Relaxed point defects in LuAlS2Se (R3m)

Each is one defect in a periodic cell, named by the atoms that it adds and removes. Nearby atoms may have rearranged, and its site needn't be the most stable one. Unless it was free, the lattice is the bulk crystal's, which may come from another functional.

One S vacancy (Al10Lu10S19Se10, charge +2), relaxed in r2SCAN+rVV10:
49
Lattice="9.6383 -3.3388 0 -3.8553 2.2259 -9.1839 0 13.3552 0" pbc="T T T"
Lu 0.256 2.102 -8.948
Lu -1.912 5.849 -8.948
Lu 5.559 12.11 -8.937
S 2.116 1.009 -7.579
S 5.84 1.104 -7.625
S -0.028 4.429 -7.627
S 3.873 4.442 -7.644
S 1.903 7.787 -7.641
S 5.765 7.819 -7.64
S 3.697 11.038 -7.556
S 0.017 11.168 -7.647
S -1.905 14.528 -7.623
S -1.933 7.976 -7.545
Al 1.965 1.08 -5.369
Al 5.799 1.096 -5.396
Al 0.009 4.441 -5.399
Al 3.86 4.448 -5.442
Al 1.919 7.786 -5.435
Al 5.765 7.779 -5.433
Al 0 11.125 -5.439
Al -1.924 14.449 -5.398
Al -1.929 7.815 -5.324
Al 3.825 11.094 -5.33
Se 5.784 -1.137 -4.4
Se 0.027 2.196 -4.408
Se 3.879 2.22 -4.392
Se 7.721 2.206 -4.395
Se 1.932 5.548 -4.424
Se 5.752 5.565 -4.385
Se 0.021 8.916 -4.384
Se 3.845 8.861 -4.377
Se 7.706 8.882 -4.427
Se 1.904 12.229 -4.342
S 7.679 4.436 -1.431
S 1.922 7.844 -1.389
S 5.782 7.788 -1.433
S 7.815 -2.255 -1.325
S 5.735 1.074 -1.319
S 0.11 4.442 -1.34
S 3.785 4.418 -1.316
S -0.013 11.231 -1.303
S 3.833 11.256 -1.342
Lu 5.754 9.99 -0.151
Lu 7.787 0.018 -0.098
Lu 5.779 3.338 -0.057
Lu 7.674 6.627 -0.1
Lu -0.024 6.742 -0.098
Lu 3.862 6.731 -0.095
Lu 1.915 10.038 -0.054

One S vacancy (Al10Lu10S19Se10, charge -2, atomic moments summing to 0.7 μB), loosely relaxed in r2SCAN+rVV10:
49
Lattice="9.6383 -3.3388 0 -3.8553 2.2259 -9.1839 0 13.3552 0" pbc="T T T"
Lu -3.835 2.253 -9.183
Lu 3.867 8.947 -9.173
Lu -1.891 12.29 -9.141
Lu 0.037 2.275 -9.034
Lu 1.964 12.335 -8.941
S 5.852 1.144 -7.618
S 3.902 4.534 -7.625
S -0.014 4.59 -7.571
S -1.931 7.807 -7.603
S 1.947 7.805 -7.56
S 5.804 7.791 -7.571
S -0.033 11.082 -7.507
S 3.933 11.085 -7.51
S -1.977 14.49 -7.534
Al 2.01 1.275 -6.803
Al 5.698 1.085 -5.414
Al -0.06 4.358 -5.37
Al 3.83 4.358 -5.428
Al -1.945 7.732 -5.402
Al 1.925 7.737 -5.358
Al 5.801 7.751 -5.37
Al 0.076 11.109 -5.295
Al 3.782 11.1 -5.3
Al -1.91 14.495 -5.321
Se 3.621 2.073 -4.733
Se 0.061 2.163 -4.517
Se 7.645 2.184 -4.384
Se 1.911 5.494 -4.402
Se 5.766 5.498 -4.395
Se -0.029 8.814 -4.364
Se 7.709 8.866 -4.355
Se 5.751 -1.131 -4.349
Se 3.869 8.815 -4.349
Se 1.934 12.14 -4.317
S 7.686 -2.23 -1.252
S 1.987 1.105 -1.276
S 5.754 1.146 -1.304
S -0.003 4.49 -1.338
S 3.881 4.512 -1.345
S 7.713 4.512 -1.333
S 1.961 7.856 -1.307
S 0.027 11.142 -1.293
S 5.803 7.92 -1.212
S 3.936 11.19 -1.163
Lu 1.939 3.36 -0.058
Lu 7.699 0.023 -0.007
Lu 5.789 3.368 -0.026
Lu 0.009 6.713 -0.047
Lu 3.878 6.72 -0.001

One S vacancy (Al10Lu10S19Se10, charge +1, atomic moments summing to 0.3 μB), relaxed in r2SCAN+rVV10:
49
Lattice="9.6383 -3.3388 0 -3.8553 2.2259 -9.1839 0 13.3552 0" pbc="T T T"
Lu 0.043 2.213 -9.099
Lu -1.927 5.622 -9.091
Lu 5.748 12.228 -9.096
S 1.944 1.103 -7.616
S 5.764 1.127 -7.575
S 0.009 4.459 -7.574
S 3.863 4.455 -7.621
S -1.923 7.806 -7.592
S 1.936 7.802 -7.626
S 5.792 7.795 -7.621
S 0.024 11.139 -7.629
S 3.843 11.141 -7.602
S -1.914 14.471 -7.573
Al 1.937 1.099 -5.412
Al 5.785 1.1 -5.366
Al 0.01 4.445 -5.365
Al 3.855 4.448 -5.42
Al -1.927 7.783 -5.379
Al 1.924 7.787 -5.423
Al 5.779 7.779 -5.418
Al 0.002 11.119 -5.426
Al 3.857 11.117 -5.387
Al -1.922 14.447 -5.365
Se 5.783 -1.135 -4.366
Se 0.027 2.197 -4.371
Se 3.846 2.221 -4.385
Se 7.714 2.21 -4.366
Se 1.943 5.562 -4.389
Se 5.775 5.552 -4.392
Se 0.007 8.898 -4.392
Se 3.853 8.884 -4.395
Se 7.714 8.869 -4.392
Se 1.925 12.235 -4.385
S 7.706 4.461 -1.376
S 1.929 7.813 -1.369
S 5.786 7.798 -1.38
S 7.788 -2.223 -1.338
S 5.723 1.109 -1.337
S 0.049 4.42 -1.334
S 3.802 4.412 -1.332
S 0.021 11.217 -1.331
S 3.837 11.221 -1.347
Lu 7.713 0.017 -0.058
Lu -0.002 6.696 -0.067
Lu 3.856 6.688 -0.069
Lu 7.716 6.679 -0.067
Lu 5.776 10.023 -0.099
Lu 5.782 3.348 -0.047
Lu 1.929 10.024 -0.05

One S vacancy (Al10Lu10S19Se10, charge -1, atomic moments summing to 0.3 μB), relaxed in r2SCAN+rVV10:
49
Lattice="9.6383 -3.3388 0 -3.8553 2.2259 -9.1839 0 13.3552 0" pbc="T T T"
Lu 5.781 -1.079 -9.176
Lu 0.005 2.321 -9.156
Lu 3.821 2.305 -9.175
Lu -0.001 8.947 -9.176
Lu 3.865 8.95 -9.154
Lu -1.908 12.286 -9.175
Lu 1.939 12.281 -8.973
S 5.777 1.155 -7.599
S -0.035 4.572 -7.615
S 3.88 4.553 -7.617
S -1.943 7.808 -7.596
S 1.932 7.814 -7.56
S 5.809 7.804 -7.57
S -1.911 14.502 -7.576
S -0.042 11.11 -7.504
S 3.93 11.116 -7.497
Al 1.926 1.245 -6.48
Al 5.741 1.064 -5.391
Al -0.011 4.369 -5.418
Al 3.843 4.361 -5.419
Al -1.93 7.723 -5.394
Al 1.935 7.729 -5.357
Al 5.81 7.737 -5.367
Al -1.895 14.439 -5.369
Al 0.087 11.084 -5.287
Al 3.807 11.076 -5.28
Se 0.174 2.095 -4.662
Se 3.687 2.08 -4.661
Se 5.808 -1.162 -4.351
Se 7.693 2.154 -4.391
Se 1.919 5.483 -4.394
Se 5.779 5.487 -4.389
Se -0.012 8.803 -4.355
Se 7.725 8.858 -4.35
Se 3.88 8.8 -4.338
Se 1.949 12.132 -4.303
S 1.938 1.136 -1.316
S 5.766 1.179 -1.337
S -0.052 4.49 -1.349
S 3.846 4.522 -1.349
S 7.712 4.529 -1.331
S 1.952 7.85 -1.324
S 0.005 11.164 -1.294
S 7.654 -2.189 -1.199
S 5.792 7.902 -1.219
S 3.939 11.188 -1.18
Lu 1.91 3.385 -0.064
Lu 5.776 3.401 -0.043
Lu 0.005 6.726 -0.049

One S vacancy (Al10Lu10S19Se10, charge -3, atomic moments summing to 0.4 μB), loosely relaxed in r2SCAN+rVV10:
49
Lattice="9.6383 -3.3388 0 -3.8553 2.2259 -9.1839 0 13.3552 0" pbc="T T T"
Lu -0.002 8.979 -9.177
Lu 3.853 8.988 -9.154
Lu -3.813 2.29 -9.107
Lu -1.888 12.347 -9.088
Lu 0.071 2.353 -8.931
Lu 1.959 12.379 -8.941
S 3.926 4.556 -7.676
S 5.802 1.2 -7.633
S -0.09 4.728 -7.586
S 1.936 7.837 -7.577
S 5.789 7.841 -7.567
S -1.959 7.876 -7.621
S -0.022 11.125 -7.491
S 3.897 11.138 -7.487
S -1.933 14.538 -7.437
Al 2.215 1.515 -6.866
Al 0.718 3.437 -5.919
Al 3.863 4.333 -5.467
Al 5.773 1.095 -5.393
Al -1.996 7.626 -5.411
Al 1.879 7.597 -5.38
Al 5.754 7.711 -5.367
Al 0.036 11.047 -5.27
Al 3.704 11.072 -5.271
Al -1.947 14.483 -5.203
Se 3.636 2.031 -4.777
Se 1.899 5.32 -4.525
Se 7.588 2.19 -4.407
Se 5.754 5.481 -4.421
Se -0.049 8.732 -4.405
Se 3.806 8.756 -4.377
Se 5.652 -1.169 -4.35
Se 7.658 8.798 -4.347
Se 1.863 12.088 -4.271
Se -0.289 2.278 -4.103
S 0.046 4.589 -1.385
S 3.868 4.561 -1.36
S 5.733 1.175 -1.296
S 7.698 4.571 -1.325
S 1.968 7.941 -1.299
S 7.71 -2.242 -1.23
S 2.005 1.112 -1.223
S 5.786 7.962 -1.199
S 0.03 11.192 -1.236
S 3.928 11.265 -1.101
Lu 7.753 0.081 -0.132
Lu 1.925 3.409 -0.064
Lu 0.012 6.777 -0.06
Lu 5.766 3.407 -0.031

One Se vacancy (Al10Lu10S20Se9, charge +2), relaxed in r2SCAN+rVV10:
49
Lattice="9.6383 -3.3388 0 -3.8553 2.2259 -9.1839 0 13.3552 0" pbc="T T T"
Lu 0 8.917 -9.163
S 5.791 1.049 -7.635
S 1.936 1.117 -7.594
S -0.007 4.45 -7.598
S 5.795 7.83 -7.583
S 3.953 11.181 -7.608
S -1.983 14.528 -7.62
S 3.87 4.441 -7.544
S -1.938 7.777 -7.537
S 1.956 7.831 -7.526
S 0.021 11.177 -7.511
Al 5.803 1.763 -5.628
Al 3.294 10.748 -5.63
Al -1.361 14.097 -5.63
Al 2.026 1.085 -5.409
Al -0.02 4.41 -5.418
Al 5.752 7.77 -5.402
Al 3.819 4.5 -5.346
Al 1.874 7.69 -5.333
Al -1.911 7.827 -5.337
Al -0.04 11.055 -5.308
Se 0.058 2.155 -4.355
Se 3.888 2.233 -4.31
Se 7.714 2.216 -4.316
Se 1.87 5.494 -4.303
Se 5.774 5.575 -4.324
Se 3.811 8.844 -4.311
Se 0.003 8.863 -4.268
Se 7.69 8.874 -4.302
Se 1.935 12.194 -4.321
S 7.689 -2.184 -1.396
S 1.953 1.152 -1.405
S 5.796 1.16 -1.363
S 0.012 11.132 -1.379
S 0.008 4.491 -1.339
S 3.876 4.499 -1.322
S 7.713 4.46 -1.326
S 1.941 7.789 -1.31
S 5.771 7.803 -1.321
S 3.864 11.143 -1.344
Lu 0.001 0.028 -0.184
Lu 3.875 0.034 -0.08
Lu 7.705 0.031 -0.064
Lu 1.946 3.365 -0.058
Lu 7.72 6.682 -0.054
Lu 1.934 10.02 -0.051
Lu 5.79 10.037 -0.053
Lu 5.787 3.357 -0.007
Lu 9.637 3.361 0.001

One Se vacancy (Al10Lu10S20Se9, charge -2), loosely relaxed in r2SCAN+rVV10:
49
Lattice="9.6383 -3.3388 0 -3.8553 2.2259 -9.1839 0 13.3552 0" pbc="T T T"
Lu 0.036 8.948 -9.177
Lu 3.912 8.971 -9.129
Lu 1.98 12.271 -9.137
S 5.778 1.184 -7.657
S 1.931 1.168 -7.584
S 0.006 4.475 -7.614
S 3.867 4.481 -7.608
S -1.904 7.808 -7.589
S 1.961 7.802 -7.571
S 5.842 7.797 -7.564
S 0.036 11.148 -7.563
S -1.906 14.501 -7.628
S 3.967 11.209 -7.543
Al 5.411 0.818 -5.442
Al 1.783 1.056 -5.361
Al -0.134 4.364 -5.406
Al 3.771 4.429 -5.405
Al -1.966 7.673 -5.385
Al 2.006 7.794 -5.352
Al 7.292 10.917 -5.408
Al 4.697 11.565 -5.388
Al 5.785 7.749 -5.342
Al 0.133 11.07 -5.35
Se -0.246 2.124 -4.468
Se 7.534 2.078 -4.472
Se 2.088 12.191 -4.466
Se 3.675 2.266 -4.396
Se 1.839 5.521 -4.421
Se 5.742 5.478 -4.401
Se 7.79 8.715 -4.371
Se 0.005 8.805 -4.398
Se 3.924 8.939 -4.431
S 7.687 -2.187 -1.373
S 1.943 1.156 -1.362
S 5.778 1.159 -1.356
S 0.001 4.515 -1.357
S 3.871 4.512 -1.316
S 7.735 4.523 -1.3
S 1.961 7.823 -1.31
S 5.837 7.828 -1.277
S 0.036 11.136 -1.342
S 3.913 11.13 -1.327
Lu 0.004 0.034 -0.054
Lu 7.716 0.025 -0.054
Lu 3.856 0.015 -0.044
Lu 1.918 3.367 -0.044
Lu 5.798 3.373 -0.028
Lu 0.022 6.718 -0.016
Lu 1.967 10.064 -0.009

One Se vacancy (Al10Lu10S20Se9, charge +1, atomic moments summing to 0.4 μB), relaxed in r2SCAN+rVV10:
49
Lattice="9.6383 -3.3388 0 -3.8553 2.2259 -9.1839 0 13.3552 0" pbc="T T T"
Lu 5.782 5.593 -9.177
Lu 0.005 8.928 -9.154
S 1.934 1.126 -7.588
S 5.779 1.06 -7.632
S -0.017 4.448 -7.608
S 3.866 4.442 -7.551
S 5.799 7.822 -7.58
S 3.931 11.187 -7.615
S -1.989 14.529 -7.607
S -1.94 7.778 -7.529
S 1.938 7.811 -7.53
S 0.007 11.197 -7.536
Al 2.947 10.571 -5.772
Al 5.791 1.766 -5.623
Al -1.301 14.033 -5.649
Al 2.036 1.091 -5.394
Al -0.006 4.423 -5.427
Al 3.811 4.537 -5.352
Al 5.789 7.798 -5.387
Al -1.911 7.823 -5.327
Al 1.914 7.816 -5.313
Al 0.185 10.971 -5.326
Se 0.055 2.173 -4.381
Se 7.799 8.801 -4.354
Se 7.71 2.201 -4.326
Se 3.891 2.28 -4.318
Se 1.866 5.544 -4.343
Se 5.779 5.577 -4.339
Se 3.888 8.857 -4.301
Se 2.009 12.292 -4.294
Se -0.029 8.812 -4.217
S 7.687 -2.181 -1.398
S 1.938 1.156 -1.37
S 5.777 1.161 -1.355
S 0 11.128 -1.357
S -0.004 4.494 -1.336
S 3.868 4.501 -1.316
S 7.708 4.466 -1.304
S 1.94 7.793 -1.3
S 5.771 7.793 -1.327
S 3.86 11.138 -1.339
Lu -0.026 13.372 -0.157
Lu 3.861 0.014 -0.068
Lu 7.69 0.028 -0.066
Lu 1.936 3.374 -0.052
Lu 5.791 10.025 -0.051
Lu 5.78 3.364 -0.003
Lu 7.705 6.696 -0.018
Lu 1.931 10.025 -0.043

One Se vacancy (Al10Lu10S20Se9, charge -3, atomic moments summing to 0.4 μB), loosely relaxed in r2SCAN+rVV10:
49
Lattice="9.6383 -3.3388 0 -3.8553 2.2259 -9.1839 0 13.3552 0" pbc="T T T"
Lu 3.906 8.98 -9.096
Lu 1.988 12.264 -9.12
S 5.788 1.176 -7.671
S -1.884 14.491 -7.65
S 1.935 1.166 -7.589
S 0.001 4.466 -7.624
S 3.861 4.481 -7.612
S -1.91 7.805 -7.597
S 1.934 7.785 -7.576
S 5.834 7.789 -7.565
S 0.013 11.137 -7.575
S 3.969 11.212 -7.528
Al 5.593 0.687 -5.425
Al 1.842 1.059 -5.354
Al -0.108 4.356 -5.409
Al 3.802 4.393 -5.4
Al -1.943 7.699 -5.385
Al 1.97 7.76 -5.352
Al 7.257 11.137 -5.392
Al 5.75 7.777 -5.339
Al 0.04 11.136 -5.349
Al 4.638 11.56 -5.279
Se -0.149 2.141 -4.469
Se 7.613 2.132 -4.468
Se 1.961 12.206 -4.454
Se 3.788 2.216 -4.443
Se 1.853 5.486 -4.439
Se 5.754 5.489 -4.415
Se -0.009 8.847 -4.42
Se 7.717 8.803 -4.409
Se 3.851 8.851 -4.411
S 7.693 -2.196 -1.367
S 1.946 1.15 -1.37
S 5.79 1.153 -1.37
S -0.005 4.513 -1.357
S 3.867 4.505 -1.335
S 7.726 4.529 -1.287
S 1.949 7.819 -1.319
S 5.834 7.822 -1.265
S 0.018 11.126 -1.337
S 3.919 11.119 -1.332
Lu 3.859 0.004 -0.053
Lu 1.914 3.356 -0.05
Lu 0.012 0.02 -0.036
Lu 7.715 0.013 -0.047
Lu 5.785 3.362 -0.038
Lu 0.016 6.716 -0.017
Lu 3.878 6.714 -0.003
Lu 1.961 10.064 -0.012

One Lu vacancy (Al10Lu9S20Se10, charge -3), relaxed in r2SCAN+rVV10:
49
Lattice="9.6383 -3.3388 0 -3.8553 2.2259 -9.1839 0 13.3552 0" pbc="T T T"
Lu 0.009 8.943 -9.164
S 1.927 1.142 -7.569
S 5.8 1.092 -7.623
S 3.86 4.446 -7.579
S -0.001 4.463 -7.564
S -1.918 7.78 -7.577
S 1.954 7.796 -7.575
S 5.77 7.789 -7.561
S -0.007 11.149 -7.565
S 3.854 11.14 -7.59
S -1.901 14.47 -7.559
Al 5.771 1.101 -5.482
Al 3.83 11.126 -5.45
Al 1.921 1.1 -5.38
Al -0.007 4.413 -5.379
Al 3.866 4.413 -5.398
Al -1.914 7.756 -5.395
Al 1.937 7.772 -5.395
Al 5.789 7.788 -5.374
Al -0.005 11.126 -5.382
Al -1.93 14.45 -5.414
Se 5.76 -1.12 -4.397
Se 3.869 2.204 -4.36
Se 7.705 2.193 -4.37
Se 1.938 5.534 -4.369
Se 5.793 5.534 -4.368
Se 0.008 8.867 -4.364
Se 3.852 8.884 -4.359
Se -0.005 2.204 -4.334
Se 7.703 8.877 -4.333
Se 1.919 12.226 -4.348
S 7.616 -2.17 -1.428
S 2.017 1.191 -1.44
S -0.002 11.041 -1.418
S 5.793 1.141 -1.277
S -0.002 4.491 -1.337
S 3.861 4.502 -1.281
S 7.702 4.463 -1.284
S 1.936 7.802 -1.281
S 5.762 7.806 -1.334
S 3.847 11.131 -1.314
Lu 7.735 -0.109 -0.057
Lu 3.743 0.027 -0.063
Lu 1.884 3.245 -0.064
Lu 7.78 6.794 -0.054
Lu 5.775 3.342 -0.002
Lu -0.002 6.683 -0.007
Lu 1.855 10.127 -0.033
Lu 5.874 10.064 -0.044

One Lu vacancy (Al10Lu9S20Se10, charge -2, atomic moments summing to 0.6 μB), loosely relaxed in r2SCAN+rVV10:
49
Lattice="9.6383 -3.3388 0 -3.8553 2.2259 -9.1839 0 13.3552 0" pbc="T T T"
Lu 0.011 8.931 -9.177
S 1.925 1.139 -7.566
S 5.79 1.063 -7.639
S -0.005 4.464 -7.575
S 3.85 4.467 -7.578
S -1.926 7.786 -7.584
S 1.953 7.791 -7.584
S 5.786 7.795 -7.56
S 0 11.137 -7.566
S 3.875 11.145 -7.601
S -1.928 14.468 -7.58
Al 5.775 1.095 -5.486
Al 3.839 11.121 -5.452
Al 1.921 1.096 -5.373
Al -0.012 4.421 -5.383
Al 3.856 4.426 -5.389
Al -1.922 7.762 -5.395
Al 1.931 7.773 -5.397
Al 5.787 7.788 -5.37
Al -0.002 11.118 -5.375
Al -1.93 14.447 -5.429
Se 5.77 -1.124 -4.401
Se -0.008 2.205 -4.353
Se 3.872 2.203 -4.377
Se 7.696 2.196 -4.378
Se 1.926 5.538 -4.368
Se 5.787 5.538 -4.368
Se 0.002 8.866 -4.361
Se 3.848 8.887 -4.366
Se 1.927 12.22 -4.355
Se 7.709 8.882 -4.344
S 7.646 -2.15 -1.436
S 1.975 1.163 -1.435
S 0.021 11.062 -1.421
S 5.768 1.107 -1.282
S -0.012 4.499 -1.328
S 3.841 4.484 -1.3
S 7.697 4.477 -1.298
S 1.939 7.808 -1.29
S 5.779 7.808 -1.323
S 3.884 11.127 -1.308
Lu 3.753 0.001 -0.018
Lu 7.745 -0.05 -0.002
Lu 1.876 3.276 -0.042
Lu 5.768 3.345 -0.019
Lu -0.004 6.705 -0.011
Lu 7.785 6.782 -0.034
Lu 5.865 10.035 -0.002
Lu 1.887 10.105 -0.018

One Al vacancy (Al9Lu10S20Se10, charge -2, atomic moments summing to 0.7 μB), relaxed in r2SCAN+rVV10:
49
Lattice="9.6383 -3.3388 0 -3.8553 2.2259 -9.1839 0 13.3552 0" pbc="T T T"
Lu -1.909 12.27 -9.177
Lu 0.044 2.248 -9.078
Lu 1.964 12.294 -9.101
S 1.99 1.148 -7.608
S 5.823 1.125 -7.616
S 0.001 4.531 -7.58
S 3.88 4.496 -7.624
S -1.925 7.805 -7.619
S 1.938 7.808 -7.595
S 5.793 7.789 -7.607
S -0.003 11.117 -7.57
S 3.897 11.113 -7.578
S -1.945 14.469 -7.565
Al 5.71 1.121 -5.396
Al -0.041 4.331 -5.364
Al 3.858 4.364 -5.411
Al -1.937 7.747 -5.415
Al 1.933 7.743 -5.388
Al 5.812 7.774 -5.403
Al 3.766 11.134 -5.357
Al -1.885 1.179 -5.339
Al 0.085 11.134 -5.349
Se 3.74 2.15 -4.589
Se 5.734 -1.13 -4.407
Se -0.016 2.208 -4.415
Se 7.679 2.208 -4.413
Se 1.925 5.515 -4.42
Se 5.786 5.538 -4.421
Se -0.017 8.84 -4.413
Se 3.875 8.843 -4.406
Se 7.722 8.882 -4.41
Se 1.927 12.174 -4.376
S 7.729 -2.236 -1.318
S 1.982 1.105 -1.301
S 5.766 1.14 -1.331
S 0.002 4.475 -1.34
S 3.87 4.495 -1.345
S 7.708 4.489 -1.34
S 1.944 7.836 -1.333
S 5.792 7.846 -1.311
S 0.019 11.138 -1.318
S 3.896 11.18 -1.263
Lu 1.933 3.347 -0.054
Lu 0.003 6.689 -0.054
Lu 0.029 0.01 -0.014
Lu 7.692 -0.011 -0.007
Lu 5.781 3.356 -0.028
Lu 3.865 6.714 -0.025
Lu 7.714 6.711 -0.023

One interstitial S atom (Al10Lu10S21Se10, charge -2), loosely relaxed in r2SCAN+rVV10:
51
Lattice="9.6383 -3.3388 0 -3.8553 2.2259 -9.1839 0 13.3552 0" pbc="T T T"
Lu 1.985 5.616 -8.958
Lu 5.684 5.613 -8.978
Lu 3.843 8.828 -8.974
S 5.79 1.05 -7.672
S 1.929 1.056 -7.69
S 6.204 8.043 -7.656
S 0.01 11.189 -7.722
S -1.851 14.506 -7.689
S 3.838 3.963 -7.625
S -0.032 4.45 -7.559
S -1.971 7.787 -7.58
S 1.499 8.044 -7.626
S 3.875 11.161 -7.573
S 3.857 6.685 -6.632
Al 1.97 1.123 -5.489
Al 5.75 1.138 -5.473
Al 3.867 4.645 -5.498
Al 2.084 7.692 -5.494
Al 5.641 7.687 -5.513
Al -0.028 11.102 -5.515
Al -1.919 14.395 -5.491
Al -0.01 4.425 -5.357
Al -1.879 7.804 -5.375
Al 3.853 11.137 -5.366
Se 5.831 -1.103 -4.466
Se 0.001 2.155 -4.455
Se 7.693 8.852 -4.479
Se 1.889 12.255 -4.462
Se 3.851 2.232 -4.449
Se 7.685 2.2 -4.408
Se 0.068 8.905 -4.447
Se 1.843 5.482 -4.28
Se 5.888 5.496 -4.282
Se 3.867 8.995 -4.293
S 7.746 -2.318 -1.457
S 3.974 11.226 -1.451
S 1.925 1.135 -1.374
S 1.752 7.796 -1.393
S 5.79 1.249 -1.34
S 3.911 4.399 -1.301
S 0.019 4.546 -1.314
S 5.841 7.739 -1.334
S -0.104 11.098 -1.349
S 7.682 4.463 -1.201
Lu 1.992 10.09 -0.251
Lu 7.708 -0.075 -0.229
Lu 3.744 6.726 -0.205
Lu 3.9 0.058 -0.086
Lu 5.81 9.981 -0.098
Lu 0.016 13.313 -0.076
Lu 1.919 3.362 -0.048

One interstitial S atom (Al10Lu10S21Se10, charge -1, atomic moments summing to 0.7 μB), loosely relaxed in r2SCAN+rVV10:
51
Lattice="9.6383 -3.3388 0 -3.8553 2.2259 -9.1839 0 13.3552 0" pbc="T T T"
Lu 5.621 5.591 -8.951
Lu 3.783 8.835 -9.029
S 1.893 1.052 -7.688
S 5.744 1.069 -7.66
S 1.529 7.888 -7.67
S -0.044 11.157 -7.685
S -1.891 14.465 -7.669
S 3.653 4.05 -7.65
S -0.065 4.441 -7.627
S -2.012 7.782 -7.568
S 3.836 11.132 -7.57
S 6.16 8.104 -7.495
S 4.132 6.76 -6.742
Al 2.166 7.734 -5.553
Al 1.998 1.138 -5.488
Al 5.8 1.14 -5.458
Al 3.968 4.611 -5.515
Al 0.019 11.11 -5.472
Al -1.882 14.427 -5.461
Al 0.045 4.451 -5.427
Al -1.824 7.804 -5.367
Al 3.885 11.148 -5.362
Al 5.767 7.738 -5.295
Se 0.048 2.207 -4.461
Se 3.896 2.257 -4.461
Se 0.134 8.899 -4.46
Se 5.853 -1.1 -4.445
Se 7.753 2.198 -4.416
Se 1.956 5.544 -4.399
Se 7.787 8.901 -4.378
Se 1.934 12.274 -4.445
Se 3.877 8.992 -4.27
Se 5.933 5.478 -4.24
S 3.923 11.179 -1.451
S 7.706 -2.321 -1.425
S 1.886 1.123 -1.376
S 5.748 1.154 -1.422
S 3.802 4.433 -1.379
S -0.032 4.562 -1.311
S 5.783 7.734 -1.33
S 1.71 7.777 -1.336
S -0.118 11.084 -1.321
S 7.681 4.459 -1.231
Lu 7.677 -0.076 -0.201
Lu 3.704 6.709 -0.16
Lu 1.972 10.071 -0.235
Lu 3.851 0.026 -0.098
Lu 1.859 3.356 -0.06
Lu 5.774 9.973 -0.072
Lu -0.014 13.313 -0.057
Lu 5.716 3.337 -0.009

One interstitial S atom (Al10Lu10S21Se10, charge -3, atomic moments summing to 0.4 μB), loosely relaxed in r2SCAN+rVV10:
51
Lattice="9.6383 -3.3388 0 -3.8553 2.2259 -9.1839 0 13.3552 0" pbc="T T T"
Lu 1.983 5.613 -8.958
Lu 5.684 5.616 -8.975
Lu 3.851 8.812 -8.944
S 1.923 1.053 -7.693
S 5.781 1.057 -7.673
S 6.203 8.043 -7.654
S 0.012 11.182 -7.724
S -1.858 14.503 -7.693
S 3.805 3.981 -7.637
S -0.043 4.438 -7.569
S -1.97 7.784 -7.578
S 1.504 8.022 -7.636
S 3.867 11.175 -7.58
S 3.875 6.693 -6.606
Al 1.973 1.123 -5.491
Al 5.753 1.143 -5.47
Al 3.879 4.651 -5.486
Al 2.103 7.694 -5.503
Al 5.65 7.679 -5.488
Al -0.034 11.101 -5.516
Al -1.92 14.398 -5.494
Al -0.014 4.431 -5.364
Al -1.872 7.804 -5.369
Al 3.857 11.141 -5.37
Se 5.841 -1.104 -4.467
Se 0.006 2.161 -4.466
Se 3.85 2.221 -4.451
Se 0.086 8.9 -4.463
Se 7.708 8.861 -4.479
Se 1.879 12.256 -4.479
Se 7.696 2.196 -4.408
Se 1.813 5.498 -4.284
Se 5.936 5.468 -4.25
Se 3.859 9.021 -4.283
S 7.735 -2.313 -1.458
S 3.964 11.222 -1.454
S 1.926 1.142 -1.379
S 5.775 1.24 -1.354
S 1.758 7.783 -1.392
S 3.894 4.399 -1.318
S 0.014 4.548 -1.318
S 5.844 7.736 -1.338
S -0.112 11.103 -1.336
S 7.679 4.46 -1.191
Lu 7.707 -0.063 -0.223
Lu 3.756 6.72 -0.197
Lu 1.987 10.078 -0.249
Lu 3.897 0.053 -0.092
Lu 5.806 9.977 -0.104
Lu 0.017 13.324 -0.082
Lu 1.916 3.372 -0.046

One interstitial Se atom (Al10Lu10S20Se11, charge -2), loosely relaxed in r2SCAN+rVV10:
51
Lattice="9.6383 -3.3388 0 -3.8553 2.2259 -9.1839 0 13.3552 0" pbc="T T T"
Lu 1.986 5.625 -8.914
Lu 5.678 5.622 -8.921
Lu 3.838 8.828 -8.939
S 1.929 1.046 -7.661
S 0.011 11.197 -7.696
S -1.844 14.519 -7.661
S 5.794 1.038 -7.639
S 3.831 3.902 -7.578
S 1.455 8.08 -7.581
S 6.244 8.085 -7.614
S -0.029 4.454 -7.525
S -1.978 7.79 -7.538
S 3.876 11.165 -7.546
Se 3.854 6.674 -6.705
Al 1.968 1.111 -5.464
Al 5.701 7.716 -5.463
Al -0.027 11.103 -5.494
Al -1.913 14.404 -5.468
Al 5.762 1.122 -5.443
Al 3.861 4.555 -5.435
Al 2.021 7.726 -5.439
Al -0.004 4.427 -5.325
Al -1.9 7.802 -5.335
Al 3.857 11.126 -5.339
Se 5.834 -1.116 -4.432
Se 0.009 2.155 -4.427
Se 3.856 2.196 -4.393
Se 7.685 2.195 -4.373
Se 0.04 8.917 -4.393
Se 7.713 8.868 -4.429
Se 1.891 12.244 -4.437
Se 3.867 8.985 -4.261
Se 1.846 5.481 -4.242
Se 5.871 5.494 -4.239
S 7.747 -2.326 -1.43
S 1.745 7.806 -1.355
S 3.986 11.237 -1.433
S 1.931 1.142 -1.34
S 5.796 1.257 -1.305
S 3.906 4.398 -1.269
S 0.021 4.557 -1.271
S 5.839 7.742 -1.31
S -0.106 11.101 -1.316
S 7.683 4.46 -1.174
Lu 7.711 -0.081 -0.209
Lu 3.74 6.729 -0.189
Lu 2.002 10.106 -0.233
Lu 3.907 0.062 -0.053
Lu 5.807 9.983 -0.071
Lu 1.916 3.367 -0.005
Lu 0.018 13.316 -0.049
